Relaxed structures from a DFT study of C on N's site next to interstitial H in AlN (P63mc)

They can include metastable forms and reference structures, such as a clean host or a free molecule. Learned potentials proposed many of the starting structures, and made any amorphous part.

A periodic cell (Al150CHN149, charge +1, net moment 1 μB), relaxed in HSE06:
301
Lattice="15.5237 0 0 -7.7618 13.4439 0 0 0 14.9044" pbc="T T T"
Al 3.104 7.17 0
H 3.103 11.413 1.639
N 0.006 1.8 1.895
N 3.104 1.799 1.895
N 6.203 1.8 1.895
N 9.31 1.789 1.895
N 12.423 1.789 1.895
N -1.552 4.479 1.895
N 1.554 4.486 1.896
N 4.655 4.486 1.896
N 7.761 4.479 1.895
N 10.866 4.476 1.897
N -3.106 7.166 1.896
N -0.004 7.163 1.895
N 3.104 7.178 1.899
N 6.213 7.163 1.895
N 9.315 7.166 1.896
N -4.658 9.858 1.896
N -1.56 9.858 1.898
N 1.532 9.855 1.902
N 4.676 9.855 1.902
N 7.768 9.858 1.898
C 3.105 12.471 1.94
N -6.192 12.553 1.892
N -3.124 12.554 1.892
N -0.073 12.561 1.889
N 6.282 12.56 1.889
Al 1.558 0.901 2.482
Al 4.65 0.901 2.482
Al 7.744 0.907 2.487
Al 10.866 0.947 2.5
Al 13.988 0.907 2.487
Al 0.004 3.59 2.483
Al 3.104 3.589 2.483
Al 6.204 3.591 2.483
Al 9.31 3.59 2.484
Al 12.422 3.59 2.484
Al -1.556 6.269 2.484
Al 1.552 6.274 2.484
Al 4.657 6.274 2.484
Al 7.765 6.269 2.484
Al 10.866 6.27 2.483
Al -0.02 8.941 2.486
Al 6.229 8.941 2.486
Al -3.111 8.955 2.484
Al 3.104 8.959 2.496
Al 9.32 8.955 2.484
Al -4.658 11.649 2.485
Al -1.603 11.648 2.488
Al 1.362 11.618 2.532
Al 4.846 11.618 2.533
Al 7.812 11.648 2.488
N 1.553 0.896 4.381
N 4.656 0.896 4.38
N 7.759 0.895 4.383
N 10.866 0.89 4.382
N 13.974 0.895 4.383
N 0.001 3.587 4.38
N 3.104 3.587 4.381
N 6.208 3.587 4.38
N 9.314 3.58 4.381
N 12.419 3.58 4.381
N -1.554 6.272 4.381
N 1.552 6.277 4.381
N 4.657 6.277 4.381
N 7.763 6.272 4.381
N 10.866 6.27 4.38
N -3.106 8.96 4.381
N -0.003 8.961 4.382
N 3.104 8.967 4.387
N 6.212 8.961 4.383
N 9.315 8.96 4.381
N -4.657 11.649 4.382
N 1.535 11.65 4.397
N 4.674 11.65 4.397
N -1.559 11.65 4.384
N 7.768 11.65 4.384
Al 0.006 1.797 4.969
Al 3.104 1.796 4.968
Al 6.203 1.797 4.969
Al 9.308 1.793 4.975
Al 12.424 1.793 4.975
Al -1.552 4.48 4.969
Al 1.553 4.483 4.968
Al 4.656 4.483 4.968
Al 7.761 4.48 4.969
Al 10.866 4.48 4.968
Al -3.107 7.167 4.968
Al -0.003 7.165 4.971
Al 3.104 7.167 4.971
Al 6.212 7.165 4.971
Al 9.315 7.167 4.968
Al 1.547 9.845 4.983
Al 4.662 9.845 4.983
Al -4.658 9.857 4.97
Al -1.558 9.856 4.972
Al 7.767 9.856 4.972
Al 3.104 12.544 4.969
Al -6.203 12.55 4.973
Al -3.112 12.55 4.973
Al -0.023 12.558 4.991
Al 6.232 12.558 4.991
N 0 1.793 6.865
N 3.104 1.794 6.865
N 6.208 1.793 6.865
N 9.315 1.789 6.87
N 12.417 1.789 6.87
N -1.553 4.48 6.865
N 1.552 4.483 6.865
N 4.657 4.483 6.865
N 7.762 4.48 6.865
N 10.866 4.479 6.864
N -3.105 7.169 6.865
N -0.001 7.17 6.866
N 3.104 7.172 6.867
N 6.21 7.17 6.866
N 9.314 7.169 6.865
N -4.658 9.858 6.866
N -1.554 9.858 6.867
N 1.551 9.86 6.874
N 4.658 9.86 6.874
N 7.762 9.858 6.867
N -6.209 12.549 6.868
N -3.106 12.549 6.868
N -0.002 12.548 6.878
N 3.104 12.544 6.865
N 6.211 12.548 6.878
Al 1.554 0.898 7.453
Al 4.655 0.898 7.453
Al 7.757 0.9 7.457
Al 10.866 0.894 7.458
Al 13.975 0.9 7.457
Al 0.001 3.587 7.452
Al 3.104 3.587 7.452
Al 6.208 3.587 7.452
Al 9.314 3.587 7.451
Al 12.418 3.587 7.451
Al -1.554 6.273 7.452
Al 1.552 6.274 7.453
Al 4.657 6.274 7.453
Al 7.763 6.273 7.452
Al 10.866 6.273 7.451
Al -3.107 8.96 7.452
Al -0.005 8.96 7.456
Al 3.104 8.959 7.458
Al 6.214 8.96 7.456
Al 9.316 8.96 7.452
Al -1.559 11.649 7.457
Al 7.768 11.649 7.457
Al -4.658 11.65 7.454
Al 1.551 11.651 7.462
Al 4.657 11.651 7.462
N 1.553 0.897 9.35
N 4.656 0.897 9.35
N 0 3.586 9.349
N 3.104 3.586 9.349
N 6.208 3.586 9.349
N 9.314 3.586 9.348
N 12.419 3.586 9.348
N -1.553 6.274 9.349
N 7.762 6.274 9.349
N 10.866 6.273 9.349
N -3.106 8.961 9.349
N 9.314 8.961 9.349
N -4.658 11.651 9.35
N 7.759 0.898 9.352
N 10.866 0.893 9.361
N 13.973 0.898 9.352
N 1.552 6.275 9.351
N 4.656 6.275 9.351
N -0.002 8.962 9.352
N 3.104 8.963 9.354
N 6.211 8.962 9.352
N -1.555 11.65 9.352
N 1.554 11.653 9.364
N 4.655 11.653 9.364
N 7.764 11.65 9.352
Al 0.004 1.796 9.936
Al 3.104 1.795 9.935
Al 6.205 1.796 9.936
Al 9.308 1.798 9.93
Al 12.424 1.798 9.93
Al -1.552 4.483 9.934
Al 1.553 4.482 9.935
Al 4.656 4.482 9.935
Al 7.76 4.483 9.934
Al 10.866 4.483 9.934
Al -3.106 7.169 9.934
Al -0.002 7.168 9.935
Al 3.104 7.168 9.937
Al 6.21 7.168 9.935
Al 9.314 7.169 9.934
Al -4.658 9.858 9.935
Al -1.556 9.857 9.936
Al 1.55 9.852 9.934
Al 4.659 9.853 9.934
Al 7.765 9.857 9.936
Al -6.207 12.549 9.935
Al -3.108 12.549 9.935
Al 3.104 12.548 9.947
Al -0.008 12.55 9.932
Al 6.217 12.55 9.932
N 0.002 1.795 11.833
N 3.104 1.795 11.833
N 6.206 1.795 11.833
N 9.307 1.799 11.829
N 12.425 1.799 11.829
N -1.551 4.482 11.832
N 1.553 4.483 11.833
N 4.656 4.484 11.833
N 7.76 4.482 11.832
N 10.866 4.481 11.833
N -3.106 7.169 11.832
N -0.001 7.169 11.834
N 3.104 7.172 11.837
N 6.21 7.169 11.834
N 9.314 7.169 11.833
N -4.658 9.858 11.832
N -1.555 9.858 11.833
N 1.55 9.853 11.835
N 4.659 9.853 11.835
N 7.763 9.858 11.833
N -6.207 12.55 11.832
N -3.108 12.55 11.832
N -0.009 12.551 11.832
N 6.218 12.551 11.832
N 3.104 12.549 11.873
Al 1.555 0.898 12.417
Al 4.654 0.898 12.417
Al 7.754 0.901 12.415
Al 10.866 0.929 12.383
Al 13.978 0.901 12.415
Al 0.002 3.588 12.418
Al 3.104 3.587 12.418
Al 6.207 3.588 12.418
Al 9.311 3.593 12.417
Al 12.422 3.593 12.417
Al -1.554 6.274 12.417
Al 1.552 6.274 12.419
Al 4.657 6.274 12.419
Al 7.763 6.274 12.417
Al 10.866 6.274 12.418
Al -3.108 8.96 12.418
Al -0.008 8.957 12.417
Al 3.104 8.959 12.42
Al 6.217 8.957 12.417
Al 9.316 8.96 12.418
Al -1.564 11.649 12.415
Al 1.526 11.639 12.389
Al 4.683 11.639 12.389
Al 7.772 11.649 12.415
Al -4.658 11.65 12.416
N 1.553 0.897 14.316
N 4.655 0.897 14.316
N 7.76 0.899 14.316
N 10.866 0.926 14.302
N 13.973 0.899 14.316
N 0.001 3.588 14.316
N 3.104 3.588 14.316
N 6.208 3.588 14.316
N 9.312 3.587 14.316
N 12.42 3.587 14.316
N -1.554 6.274 14.316
N 1.552 6.278 14.318
N 4.656 6.278 14.318
N 7.763 6.274 14.316
N 10.866 6.272 14.316
N -3.107 8.96 14.316
N -0.007 8.961 14.317
N 3.104 8.972 14.325
N 6.215 8.961 14.317
N 9.316 8.96 14.316
N -4.658 11.648 14.313
N -1.561 11.649 14.312
N 1.535 11.649 14.31
N 4.673 11.649 14.31
N 7.769 11.649 14.312
Al 3.104 12.567 14.635
Al 0.007 1.798 14.901
Al 3.104 1.797 14.902
Al 6.202 1.799 14.901
Al 9.299 1.804 14.903
Al 12.433 1.804 14.903
Al -1.55 4.484 14.902
Al 1.553 4.484 14.902
Al 4.655 4.484 14.902
Al 7.759 4.484 14.902
Al 10.866 4.483 14.902
Al -3.107 7.168 14.902
Al -0.004 7.166 14.901
Al 6.212 7.166 14.901
Al 9.315 7.168 14.902
Al 1.539 9.845 14.899
Al 4.67 9.845 14.9
Al -4.658 9.858 14.901
Al -1.561 9.857 14.902
Al 7.77 9.857 14.902
Al -6.202 12.55 14.899
Al -3.113 12.55 14.899
Al -0.027 12.556 14.896
Al 6.235 12.556 14.897

A periodic cell (Al150CHN149), relaxed in HSE06:
301
Lattice="15.5237 0 0 -7.7618 13.4439 0 0 0 14.9044" pbc="T T T"
Al -0.002 1.79 0
Al 9.314 1.79 0
Al 12.418 1.79 0.001
Al -1.554 4.479 0
Al 10.867 4.479 0
Al -3.105 7.17 0
Al -4.657 9.859 0.001
Al -1.554 9.859 0.001
Al 1.551 9.857 -0.001
Al 4.656 9.853 0.002
Al 7.762 9.857 -0.001
Al -6.21 12.546 0
Al -3.105 12.547 -0.001
Al 0 12.546 0
Al 3.104 12.545 0.002
Al 6.208 12.545 0.002
N -0.002 1.789 1.898
N 3.101 1.786 1.894
N 6.212 1.786 1.894
N 9.315 1.789 1.898
N 12.418 1.789 1.899
N 4.656 4.437 1.851
N -1.554 4.479 1.898
N 1.551 4.479 1.895
N 7.762 4.479 1.895
N 10.867 4.479 1.898
N -3.105 7.171 1.897
N -0.004 7.169 1.896
N 3.093 7.164 1.867
N 6.219 7.164 1.867
N 9.317 7.169 1.896
N 4.656 9.846 1.905
N -4.657 9.859 1.899
N -1.554 9.859 1.899
N 1.549 9.856 1.898
N 7.764 9.856 1.898
N -6.211 12.545 1.898
N -3.105 12.547 1.897
N 0 12.545 1.898
N 3.105 12.542 1.9
N 6.207 12.542 1.9
Al 4.656 6.225 2.374
Al 1.55 0.893 2.483
Al 4.656 0.896 2.481
Al 7.763 0.893 2.483
Al 10.867 0.892 2.484
Al 13.97 0.892 2.484
Al -0.002 3.583 2.483
Al 3.101 3.578 2.476
Al 6.212 3.578 2.476
Al 9.315 3.583 2.483
Al 12.418 3.582 2.484
Al -1.555 6.272 2.483
Al 1.549 6.273 2.483
Al 7.763 6.273 2.483
Al 10.868 6.272 2.483
Al -3.105 8.963 2.484
Al -0.004 8.961 2.484
Al 3.095 8.951 2.482
Al 6.217 8.951 2.482
Al 9.317 8.961 2.484
Al 1.551 11.649 2.484
Al 4.656 11.642 2.487
Al 7.762 11.649 2.484
Al -4.657 11.652 2.484
Al -1.553 11.652 2.484
H 4.659 7.378 3.997
N 1.553 0.899 4.381
N 4.656 0.901 4.379
N 7.76 0.899 4.381
N 10.867 0.892 4.382
N 13.97 0.892 4.382
N -0.005 3.581 4.381
N 3.103 3.59 4.376
N 6.21 3.59 4.376
N 9.318 3.581 4.381
N 12.418 3.581 4.382
N -1.566 6.271 4.381
N 1.501 6.271 4.385
C 4.656 6.349 4.364
N 7.812 6.271 4.385
N 10.879 6.271 4.381
N -3.105 8.965 4.383
N -0.008 8.965 4.385
N 3.086 8.963 4.391
N 6.227 8.962 4.391
N 9.321 8.965 4.385
N 4.656 11.643 4.386
N -4.656 11.655 4.382
N -1.555 11.655 4.382
N 1.548 11.656 4.382
N 7.765 11.656 4.382
Al -0.002 1.79 4.967
Al 3.105 1.798 4.965
Al 6.208 1.798 4.965
Al 9.315 1.79 4.967
Al 12.418 1.789 4.968
Al -1.556 4.48 4.967
Al 1.544 4.48 4.967
Al 4.657 4.496 4.954
Al 7.769 4.48 4.967
Al 10.869 4.479 4.967
Al -3.105 7.172 4.97
Al -0.031 7.173 4.973
Al 2.999 7.174 5.037
Al 6.314 7.174 5.037
Al 9.343 7.173 4.973
Al -4.654 9.865 4.97
Al -1.557 9.865 4.97
Al 1.541 9.869 4.971
Al 4.656 9.851 4.978
Al 7.772 9.869 4.971
Al 3.104 12.545 4.969
Al 6.209 12.545 4.969
Al -6.208 12.552 4.968
Al -3.105 12.553 4.967
Al -0.003 12.552 4.968
N -0.002 1.792 6.865
N 3.104 1.799 6.863
N 6.209 1.799 6.863
N 9.315 1.792 6.865
N 12.418 1.791 6.866
N -1.555 4.482 6.866
N 1.548 4.485 6.867
N 4.656 4.49 6.857
N 7.765 4.485 6.867
N 10.868 4.482 6.866
N -3.105 7.173 6.868
N -0.011 7.173 6.872
N 3.073 7.182 6.914
N 6.24 7.182 6.914
N 9.324 7.173 6.872
N -4.656 9.864 6.868
N -1.555 9.864 6.868
N 1.546 9.865 6.87
N 4.656 9.855 6.875
N 7.767 9.865 6.87
N 3.104 12.547 6.867
N 6.209 12.547 6.867
N -6.208 12.552 6.866
N -3.105 12.553 6.865
N -0.003 12.552 6.866
Al 4.656 0.902 7.449
Al 3.105 3.592 7.448
Al 6.208 3.592 7.448
Al 4.656 6.286 7.437
Al 1.553 0.9 7.451
Al 7.76 0.9 7.451
Al 10.866 0.896 7.452
Al 13.97 0.896 7.452
Al -0.003 3.584 7.451
Al 9.316 3.584 7.451
Al 12.418 3.583 7.453
Al -1.559 6.273 7.457
Al 1.531 6.271 7.476
Al 7.782 6.271 7.476
Al 10.872 6.273 7.457
Al -3.105 8.965 7.454
Al -0.005 8.966 7.456
Al 3.096 8.976 7.471
Al 6.217 8.976 7.471
Al 9.318 8.966 7.456
Al -4.656 11.656 7.453
Al -1.554 11.656 7.453
Al 1.548 11.657 7.455
Al 4.656 11.652 7.454
Al 7.764 11.657 7.455
N 1.552 0.898 9.348
N 4.656 0.898 9.346
N 7.761 0.898 9.348
N -0.003 3.584 9.349
N 3.104 3.588 9.347
N 6.209 3.588 9.347
N 9.316 3.584 9.349
N 4.656 6.278 9.344
N 10.866 0.896 9.35
N 13.97 0.896 9.35
N 12.418 3.584 9.351
N -1.556 6.273 9.353
N 1.543 6.272 9.365
N 7.77 6.272 9.365
N 10.869 6.273 9.353
N -3.105 8.964 9.352
N -0.003 8.964 9.353
N 3.102 8.971 9.363
N 6.211 8.971 9.363
N 9.315 8.964 9.353
N -4.657 11.654 9.35
N -1.554 11.654 9.35
N 1.55 11.654 9.352
N 4.656 11.654 9.352
N 7.763 11.654 9.352
Al -0.001 1.792 9.936
Al 3.104 1.794 9.931
Al 6.208 1.794 9.931
Al 9.314 1.792 9.936
Al 12.418 1.792 9.937
Al -1.554 4.48 9.938
Al 1.549 4.478 9.937
Al 4.656 4.486 9.931
Al 7.764 4.478 9.937
Al 10.867 4.48 9.938
Al -3.105 7.171 9.94
Al -0.007 7.173 9.942
Al 3.103 7.171 9.932
Al 6.21 7.171 9.932
Al 9.32 7.173 9.942
Al -4.656 9.862 9.938
Al -1.554 9.862 9.938
Al 1.548 9.863 9.942
Al 4.656 9.864 9.943
Al 7.765 9.863 9.942
Al 3.104 12.548 9.938
Al 6.209 12.548 9.938
Al -6.209 12.55 9.937
Al -3.105 12.55 9.935
Al -0.002 12.55 9.937
N -0.002 1.791 11.834
N 3.104 1.79 11.828
N 6.209 1.79 11.828
N 9.315 1.791 11.834
N 12.418 1.791 11.835
N -1.554 4.48 11.835
N 1.548 4.478 11.831
N 4.656 4.48 11.83
N 7.765 4.478 11.831
N 10.867 4.48 11.835
N -3.105 7.171 11.837
N -0.005 7.172 11.837
N 3.103 7.17 11.833
N 6.21 7.17 11.833
N 9.318 7.172 11.837
N -4.657 9.86 11.835
N -1.554 9.86 11.835
N 1.548 9.86 11.837
N 4.656 9.861 11.837
N 7.764 9.86 11.837
N -6.21 12.548 11.834
N -3.105 12.548 11.833
N -0.001 12.548 11.834
N 3.104 12.547 11.836
N 6.209 12.547 11.836
Al 1.551 0.896 12.419
Al 4.656 0.896 12.417
Al 7.761 0.896 12.419
Al 10.866 0.895 12.422
Al 13.97 0.895 12.422
Al -0.003 3.583 12.421
Al 3.101 3.582 12.41
Al 6.212 3.582 12.41
Al 9.315 3.583 12.421
Al 12.418 3.583 12.421
Al -1.555 6.273 12.422
Al 1.548 6.272 12.412
Al 4.656 6.273 12.414
Al 7.765 6.272 12.412
Al 10.868 6.273 12.422
Al -3.105 8.963 12.422
Al -0.003 8.963 12.423
Al 3.103 8.964 12.416
Al 6.21 8.964 12.416
Al 9.316 8.963 12.423
Al -4.657 11.652 12.421
Al -1.553 11.652 12.421
Al 1.551 11.652 12.422
Al 4.656 11.651 12.425
Al 7.762 11.652 12.422
N 1.55 0.893 14.316
N 4.656 0.895 14.315
N 7.763 0.893 14.316
N 10.867 0.893 14.319
N 13.97 0.893 14.319
N -0.003 3.582 14.318
N 3.096 3.578 14.304
N 6.217 3.578 14.304
N 9.316 3.582 14.318
N 12.418 3.582 14.319
N -1.555 6.272 14.319
N 1.545 6.269 14.307
N 4.656 6.268 14.314
N 7.768 6.269 14.307
N 10.868 6.272 14.319
N -3.105 8.962 14.319
N -0.002 8.962 14.319
N 3.103 8.964 14.312
N 6.21 8.964 14.312
N 9.315 8.962 14.319
N 4.656 11.648 14.323
N -4.658 11.651 14.318
N -1.553 11.651 14.318
N 1.552 11.65 14.32
N 7.761 11.65 14.32
Al 3.102 1.789 14.9
Al 6.211 1.789 14.9
Al 1.55 4.479 14.899
Al 4.656 4.462 14.87
Al 7.763 4.479 14.899
Al -0.002 7.168 14.903
Al 3.095 7.17 14.883
Al 6.218 7.169 14.883
Al 9.315 7.168 14.903

A periodic cell (Al150CHN149, charge -2), relaxed in HSE06:
301
Lattice="15.5237 0 0 -7.7618 13.4439 0 0 0 14.9044" pbc="T T T"
Al 0.001 1.793 0.01
Al 3.105 1.797 0.006
Al 6.208 1.798 0.001
Al 9.314 1.795 0.004
Al 12.419 1.793 0.009
Al -1.552 4.482 0.01
Al 1.556 4.484 0.005
Al 10.863 4.486 0.008
Al -3.11 7.169 0.007
Al 0.003 7.168 0.006
Al -1.551 9.858 0.003
Al 1.556 9.855 0.001
Al -6.213 12.545 0.007
Al -3.106 12.55 0.003
Al 0 12.548 0.003
Al 3.106 12.547 0.004
Al 6.212 12.543 0.008
N 6.222 7.178 1.841
N -0.001 1.792 1.905
N 3.102 1.791 1.9
N 6.209 1.788 1.894
N 9.315 1.791 1.899
N 12.42 1.793 1.905
N -1.553 4.481 1.905
N 1.554 4.483 1.901
N 4.658 4.472 1.869
N 7.759 4.464 1.866
N 10.863 4.487 1.905
N -3.111 7.17 1.902
N -0.003 7.17 1.9
N 3.097 7.176 1.869
N 9.315 7.173 1.866
N -4.638 9.87 1.867
N -1.55 9.86 1.897
N 1.548 9.861 1.894
N 4.64 9.865 1.866
N 7.764 9.859 1.866
N -6.213 12.542 1.902
N -3.103 12.55 1.897
N 0 12.548 1.898
N 3.103 12.55 1.899
N 6.213 12.542 1.905
Al 1.553 0.891 2.493
Al 4.657 0.899 2.488
Al 7.76 0.898 2.487
Al 10.865 0.896 2.49
Al 13.973 0.889 2.494
Al 0.005 3.588 2.494
Al 3.118 3.594 2.496
Al 6.202 3.592 2.49
Al 9.305 3.59 2.489
Al 12.413 3.59 2.494
Al -1.557 6.277 2.493
Al 1.567 6.281 2.496
Al 4.676 6.285 2.533
Al 7.753 6.266 2.462
Al 10.843 6.288 2.512
Al -3.106 8.965 2.485
Al 0.002 8.962 2.488
Al 3.106 8.953 2.49
Al 6.198 8.96 2.462
Al 9.326 8.97 2.454
Al -4.656 11.649 2.485
Al 1.553 11.649 2.487
Al 4.656 11.641 2.489
Al 7.762 11.624 2.512
Al -1.552 11.652 2.486
N 7.807 6.192 4.31
N 6.161 9.043 4.31
N 9.402 9.013 4.305
N 1.547 0.882 4.388
N 4.658 0.888 4.386
N 7.766 0.886 4.384
N 10.867 0.897 4.386
N 13.972 0.889 4.39
N 6.217 3.537 4.382
N -0.001 3.585 4.39
N 3.097 3.557 4.388
N 9.319 3.568 4.384
N 12.413 3.59 4.39
N -1.568 6.277 4.388
N 1.524 6.282 4.388
C 4.712 6.306 4.444
N 10.838 6.298 4.404
N -3.087 8.968 4.382
N -0.007 8.968 4.386
N 3.067 8.994 4.382
N 7.768 11.615 4.404
N -4.644 11.664 4.382
N -1.551 11.653 4.385
N 1.545 11.66 4.385
N 4.645 11.665 4.384
Al 0.002 1.789 4.97
Al 3.101 1.784 4.97
Al 6.211 1.781 4.972
Al 9.314 1.791 4.97
Al 12.419 1.793 4.969
Al -1.555 4.485 4.97
Al 1.568 4.491 4.966
Al 4.671 4.495 4.977
Al 7.75 4.473 4.952
Al 10.849 4.505 4.968
Al -3.13 7.174 4.971
Al -0.009 7.172 4.97
Al 3.123 7.176 4.977
Al 6.327 7.239 5.005
Al 9.201 7.246 5.006
Al 7.771 9.723 5.006
Al -4.639 9.87 4.958
Al -1.55 9.86 4.972
Al 1.543 9.866 4.972
Al 4.643 9.853 4.952
Al -6.219 12.525 4.971
Al -3.103 12.55 4.972
Al 0 12.548 4.971
Al 3.103 12.549 4.97
Al 6.221 12.521 4.968
H 7.776 8.075 5.59
N -0.001 1.793 6.871
N 3.102 1.782 6.872
N 6.213 1.78 6.874
N 9.314 1.789 6.871
N 12.418 1.792 6.869
N 4.653 4.437 6.902
N -1.553 4.481 6.871
N 1.55 4.48 6.872
N 7.763 4.479 6.867
N 10.872 4.474 6.872
N -3.096 7.171 6.874
N -0.011 7.173 6.872
N 3.064 7.189 6.902
N 9.358 7.153 6.933
N -4.655 9.861 6.867
N -1.553 9.862 6.872
N 1.543 9.869 6.874
N 4.655 9.861 6.867
N 7.768 9.905 6.933
N -3.103 12.546 6.872
N -0.001 12.547 6.871
N -6.204 12.555 6.874
N 3.102 12.55 6.871
N 6.206 12.557 6.872
N 6.209 7.17 6.966
Al 9.312 3.589 7.447
Al 4.644 6.267 7.384
Al 4.659 11.648 7.447
Al 1.553 0.896 7.453
Al 4.656 0.896 7.453
Al 7.763 0.895 7.454
Al 10.867 0.897 7.453
Al 13.969 0.898 7.451
Al 0.001 3.586 7.45
Al 3.103 3.576 7.455
Al 6.212 3.582 7.453
Al 12.419 3.583 7.451
Al -1.553 6.275 7.453
Al 1.543 6.277 7.455
Al 7.769 6.282 7.466
Al 10.884 6.265 7.464
Al -3.108 8.962 7.452
Al -0.001 8.963 7.454
Al 3.103 8.967 7.453
Al 6.22 8.965 7.466
Al 9.308 8.959 7.462
Al -4.66 11.649 7.452
Al -1.553 11.651 7.454
Al 1.551 11.654 7.455
Al 7.763 11.672 7.464
N 4.642 6.265 9.334
N 1.551 0.899 9.354
N 4.656 0.895 9.354
N 7.764 0.893 9.354
N 10.868 0.897 9.353
N 13.97 0.901 9.353
N -0.004 3.583 9.352
N 3.093 3.576 9.357
N 6.216 3.577 9.356
N 9.319 3.581 9.35
N 12.422 3.582 9.353
N -1.551 6.272 9.354
N 1.539 6.269 9.357
N 7.772 6.264 9.37
N 10.883 6.265 9.368
N -3.103 8.963 9.354
N -0.002 8.963 9.354
N 3.101 8.973 9.356
N 6.205 8.977 9.37
N 9.321 8.967 9.366
N -4.656 11.654 9.354
N -1.552 11.652 9.354
N 1.551 11.655 9.354
N 4.656 11.659 9.35
N 7.762 11.671 9.367
Al -0.001 1.793 9.938
Al 3.103 1.792 9.938
Al 6.21 1.791 9.935
Al 9.315 1.793 9.935
Al 12.42 1.793 9.939
Al -1.553 4.481 9.938
Al 1.549 4.48 9.936
Al 4.653 4.483 9.913
Al 7.765 4.477 9.935
Al 10.87 4.477 9.938
Al -3.1 7.169 9.94
Al -0.002 7.169 9.938
Al 3.104 7.166 9.913
Al 6.199 7.164 9.897
Al 9.321 7.167 9.927
Al -4.655 9.86 9.938
Al -1.552 9.859 9.936
Al 1.551 9.86 9.935
Al 4.654 9.864 9.935
Al 7.762 9.867 9.927
Al -3.105 12.548 9.936
Al 0 12.548 9.939
Al 3.105 12.549 9.935
Al -6.208 12.553 9.94
Al 6.207 12.553 9.938
N -0.001 1.793 11.839
N 3.104 1.789 11.836
N 6.209 1.787 11.832
N 9.315 1.79 11.834
N 12.419 1.793 11.839
N -1.553 4.481 11.839
N 1.548 4.479 11.833
N 4.654 4.476 11.817
N 7.765 4.473 11.83
N 10.869 4.476 11.836
N -3.1 7.171 11.836
N -0.004 7.171 11.836
N 3.099 7.171 11.818
N 6.207 7.169 11.809
N 9.321 7.17 11.827
N -4.651 9.863 11.835
N -1.551 9.861 11.834
N 1.547 9.862 11.832
N 4.651 9.866 11.83
N 7.765 9.865 11.827
N -3.103 12.548 11.834
N 0 12.548 11.836
N -6.207 12.552 11.836
N 3.103 12.55 11.834
N 6.206 12.553 11.836
Al 1.552 0.897 12.427
Al 4.657 0.897 12.422
Al 7.761 0.897 12.421
Al 10.866 0.896 12.424
Al 13.971 0.896 12.428
Al 0 3.586 12.426
Al 3.105 3.586 12.414
Al 6.206 3.585 12.407
Al 9.315 3.584 12.42
Al 12.419 3.585 12.428
Al -1.552 6.274 12.427
Al 1.553 6.274 12.414
Al 4.655 6.273 12.396
Al 7.759 6.274 12.396
Al 10.868 6.273 12.415
Al -3.102 8.962 12.42
Al 0 8.962 12.422
Al 3.102 8.96 12.408
Al 6.208 8.961 12.396
Al 9.314 8.963 12.407
Al -4.657 11.655 12.42
Al -1.553 11.652 12.422
Al 1.552 11.651 12.422
Al 4.656 11.653 12.42
Al 7.761 11.653 12.415
N 1.551 0.896 14.323
N 4.656 0.897 14.317
N 7.762 0.896 14.317
N 10.867 0.897 14.321
N 13.971 0.897 14.325
N -0.001 3.585 14.323
N 3.101 3.584 14.309
N 6.207 3.581 14.298
N 9.319 3.582 14.313
N 12.419 3.585 14.325
N -1.553 6.273 14.323
N 1.549 6.272 14.309
N 4.653 6.272 14.286
N 7.764 6.269 14.288
N 10.87 6.272 14.308
N -3.099 8.96 14.312
N -0.001 8.962 14.317
N 3.099 8.963 14.298
N 6.206 8.967 14.288
N 9.318 8.965 14.3
N -4.657 11.658 14.312
N -1.553 11.652 14.318
N 1.552 11.652 14.318
N 4.657 11.658 14.313
N 7.762 11.656 14.308
Al 4.658 4.486 14.898
Al 7.757 4.479 14.888
Al 3.109 7.169 14.898
Al 6.208 7.17 14.879
Al 9.31 7.169 14.889
Al -4.654 9.861 14.89
Al 4.653 9.856 14.888
Al 7.759 9.857 14.889
